Relaxed structures: P42/mnm IrO2(110) on Fm-3m BaTe(100)

5 cells of IrO2(110) on 4 of BaTe(100), with [1-11] along [001]; the film is strained by −0.6% and −0.7% in the plane and +0.4% along its normal. The learned potential PET-MAD placed the film on the substrate, for up to three pairs of terminations. DFT then relaxed up to 6 Å on each side of the interface, with the rest of the substrate held and the rest of the film rigid, and the same atoms of each slab alone.

The interface (24 Ba, 40 Ir, 80 O and 24 Te atoms), relaxed in r2SCAN+rVV10:
168
Lattice="4.9642 4.9642 0 -9.9285 9.9285 0 0 0 44.8" pbc="T T F"
Te 0.005 0.005 6.806
Te -4.959 4.969 6.806
Te 0.005 4.969 6.806
Te -4.959 9.933 6.806
Ba -2.476 2.485 6.885
Ba -7.44 7.449 6.885
Ba -2.476 7.449 6.885
Ba -7.44 12.414 6.885
Ba 0.006 0.006 10.286
Te -2.478 2.489 10.307
Te 2.486 2.489 10.307
Ba -4.958 4.97 10.286
Ba 0.006 4.97 10.286
Te -7.442 7.453 10.307
Te -2.478 7.453 10.307
Ba -4.958 9.934 10.286
Te 0 0 13.808
Ba -2.482 2.482 13.808
Ba 2.482 2.482 13.808
Te -4.964 4.964 13.808
Te 0 4.964 13.808
Ba -7.446 7.446 13.808
Ba -2.482 7.446 13.808
Te -4.964 9.928 13.808
Ba 0 0 17.318
Te -2.482 2.482 17.318
Te 2.482 2.482 17.318
Ba -4.964 4.964 17.318
Ba 0 4.964 17.318
Te -7.446 7.446 17.318
Te -2.482 7.446 17.318
Ba -4.964 9.928 17.318
Te -4.911 5 20.749
Ba 2.299 2.35 20.759
Ba -2.311 2.608 20.767
Te 4.774 4.816 20.817
Te 0.176 5.108 20.82
Te -5.036 9.886 20.752
Ba -2.423 7.475 20.891
Ba -2.562 12.376 20.896
Ba -4.666 4.817 24.184
Ba -5.285 10.053 24.19
Ba 0.659 5.796 24.442
Te -2.247 7.464 24.44
Te -2.777 12.397 24.435
Ba -5.695 14.041 24.44
Te 1.231 1.854 24.496
Te -1.292 3.08 24.479
O 2.444 4.95 25.998
O 1.339 7.932 25.986
O -6.38 11.895 25.982
O -4.574 5.987 26.166
O -5.433 8.876 26.166
O -5.106 14.011 27.05
O 0.067 5.818 27.056
Ir 0.527 1.021 27.176
Ir -0.601 3.917 27.178
O -2.226 5.048 27.18
Ir -1.596 6.943 27.158
O -7.778 9.817 27.186
O -4.125 11.027 27.239
Ir -3.443 12.887 27.156
O -1.178 2.04 27.318
O 1.103 2.897 27.325
Ir 2.955 3.468 27.271
Ir -4.043 4.438 27.309
Ir 1.935 6.432 27.271
O -0.913 8.801 27.253
Ir -2.519 9.914 27.334
Ir -5.961 10.426 27.308
Ir -5.002 7.432 27.399
O -3.197 8.061 27.363
O -1.843 11.767 27.363
O 2.445 4.95 28.484
O 1.438 7.905 28.495
O -6.477 11.924 28.494
O -4.503 5.912 28.553
O -5.502 8.952 28.553
O 0.42 0.945 29.183
O -0.506 3.987 29.183
O -1.493 6.923 29.185
O -3.557 12.902 29.183
O -2.531 9.911 29.252
Ir -0.042 2.466 30.412
O 1.793 3.078 30.431
O -2.866 4.832 30.445
Ir 2.44 4.948 30.436
Ir -1.027 5.447 30.421
O 0.807 6.056 30.438
O 3.087 6.818 30.434
Ir 1.453 7.923 30.443
Ir -2.022 8.409 30.436
O -0.183 9.026 30.449
Ir -8.985 9.414 30.42
O -7.146 10.03 30.441
Ir -3.027 11.417 30.436
Ir -6.501 11.904 30.442
O -5.855 13.77 30.441
Ir -4.508 5.934 30.469
O -6.146 7.052 30.454
O -3.868 7.809 30.458
Ir -5.505 8.928 30.469
O -4.866 10.8 30.453
O 0.453 0.977 31.66
O -0.539 3.955 31.66
O -1.532 6.934 31.66
O -2.525 9.912 31.66
O -3.518 12.891 31.66
O 2.44 4.949 32.398
O -4.51 5.942 32.398
O 1.447 7.928 32.398
O -5.503 8.921 32.398
O -6.496 11.899 32.398
Ir 0.453 0.98 33.629
O -1.19 2.086 33.642
O 1.101 2.849 33.622
Ir 2.935 3.459 33.624
Ir -0.54 3.958 33.629
Ir -4.015 4.452 33.624
O -2.183 5.064 33.642
O 0.108 5.828 33.622
Ir 1.942 6.438 33.624
Ir -1.533 6.937 33.629
Ir -5.008 7.431 33.624
O -3.175 8.043 33.642
O -0.885 8.806 33.622
O -7.835 9.799 33.622
Ir -2.526 9.915 33.629
Ir -6.001 10.409 33.624
O -4.168 11.021 33.642
O -1.878 11.785 33.622
Ir -3.519 12.894 33.629
O -5.161 14 33.642
O 2.415 4.942 34.828
O -4.535 5.935 34.828
O 1.422 7.921 34.828
O -5.527 8.914 34.828
O -6.52 11.892 34.828
O 0.47 0.988 35.577
O -0.523 3.967 35.577
O -1.516 6.945 35.577
O -2.509 9.924 35.577
O -3.501 12.902 35.577
Ir 2.459 4.962 36.749
Ir -4.491 5.954 36.749
Ir 1.466 7.94 36.749
Ir -5.484 8.933 36.749
Ir -6.477 11.911 36.749
Ir -0.023 2.479 36.836
Ir -1.016 5.458 36.836
Ir -2.009 8.436 36.836
Ir -8.959 9.429 36.836
Ir -3.002 11.415 36.836
O 1.821 3.092 36.878
O -2.86 4.842 36.868
O 0.828 6.071 36.878
O 3.097 6.827 36.868
O -6.122 7.064 36.878
O -3.853 7.82 36.868
O -0.165 9.05 36.878
O -7.114 10.042 36.878
O -4.846 10.799 36.868
O -5.839 13.777 36.868
O 0.467 0.988 37.991
O -0.526 3.966 37.991
O -1.519 6.945 37.991
O -2.511 9.923 37.991
O -3.504 12.902 37.991

The strained slab of P42/mnm IrO2(110) alone (40 Ir and 80 O atoms), relaxed in r2SCAN+rVV10:
120
Lattice="4.9642 4.9642 0 -9.9285 9.9285 0 0 0 25.6" pbc="T T F"
O 2.456 4.955 6.83
O -4.494 5.947 6.83
O 1.463 7.933 6.831
O -5.487 8.926 6.83
O -6.48 11.905 6.831
O -1.16 2.092 7.983
O 1.114 2.856 7.994
Ir 2.956 3.467 8.004
Ir -3.994 4.459 8.004
O -2.153 5.071 7.983
O 0.122 5.834 7.994
Ir 1.964 6.445 8.003
O -6.828 6.827 7.994
Ir -4.986 7.438 8.003
O -3.145 8.049 7.984
O -0.872 8.813 7.994
O -7.821 9.806 7.994
Ir -5.979 10.416 8.004
O -4.139 11.028 7.983
O -5.131 14.006 7.983
Ir 0.475 0.985 8.087
Ir -0.518 3.964 8.087
Ir -1.51 6.942 8.087
Ir -2.503 9.921 8.087
Ir -3.496 12.899 8.087
O 2.451 4.953 9.243
O -4.499 5.946 9.243
O 1.458 7.931 9.243
O -5.492 8.924 9.243
O -6.484 11.903 9.243
O 0.412 0.962 10.001
O -0.581 3.941 10.001
O -1.574 6.919 10.001
O -2.566 9.898 10.001
O -3.559 12.876 10.001
Ir -0.049 2.463 11.213
O 1.791 3.075 11.187
O -2.883 4.831 11.209
Ir 2.434 4.946 11.196
Ir -1.042 5.442 11.213
Ir -4.516 5.939 11.196
O 0.798 6.053 11.187
O 3.074 6.817 11.209
O -6.152 7.046 11.187
O -3.876 7.81 11.209
Ir 1.441 7.925 11.196
Ir -2.035 8.42 11.213
Ir -5.509 8.918 11.196
O -0.195 9.032 11.187
Ir -8.985 9.413 11.213
O -7.145 10.025 11.187
O -4.869 10.788 11.209
Ir -3.027 11.399 11.213
Ir -6.502 11.896 11.196
O -5.862 13.767 11.209
O 0.451 0.975 12.431
O -0.542 3.954 12.431
O -1.535 6.932 12.431
O -2.528 9.911 12.431
O -3.521 12.889 12.431
O 2.437 4.948 13.169
O -4.513 5.94 13.169
O 1.444 7.926 13.169
O -5.506 8.919 13.169
O -6.499 11.898 13.169
Ir 0.45 0.978 14.4
O -1.192 2.084 14.413
O 1.098 2.848 14.393
Ir 2.932 3.458 14.395
Ir -0.543 3.957 14.4
Ir -4.018 4.451 14.395
O -2.185 5.063 14.413
O 0.105 5.826 14.393
Ir 1.939 6.436 14.395
Ir -1.536 6.935 14.4
Ir -5.011 7.429 14.395
O -3.178 8.041 14.413
O -0.888 8.805 14.393
O -7.838 9.797 14.393
Ir -2.528 9.914 14.4
Ir -6.004 10.408 14.395
O -4.171 11.02 14.413
O -1.881 11.783 14.393
Ir -3.521 12.892 14.4
O -5.164 13.998 14.413
O 2.413 4.94 15.599
O -4.537 5.933 15.599
O 1.42 7.919 15.599
O -5.53 8.912 15.599
O -6.523 11.89 15.599
O 0.467 0.986 16.348
O -0.526 3.965 16.348
O -1.518 6.944 16.348
O -2.511 9.922 16.348
O -3.504 12.901 16.348
Ir 2.456 4.96 17.52
Ir -4.494 5.953 17.52
Ir 1.464 7.938 17.52
Ir -5.486 8.931 17.52
Ir -6.479 11.91 17.52
Ir -0.026 2.478 17.607
O 1.819 3.091 17.649
O -2.863 4.84 17.639
Ir -1.019 5.456 17.607
O 0.826 6.069 17.649
O 3.094 6.826 17.639
O -6.124 7.062 17.649
O -3.856 7.819 17.639
Ir -2.012 8.435 17.607
O -0.167 9.048 17.649
Ir -8.962 9.428 17.607
O -7.117 10.041 17.649
O -4.848 10.797 17.639
Ir -3.005 11.413 17.607
O -5.841 13.776 17.639
O 0.464 0.986 18.762
O -0.528 3.965 18.762
O -1.521 6.943 18.762
O -2.514 9.922 18.762
O -3.507 12.9 18.762
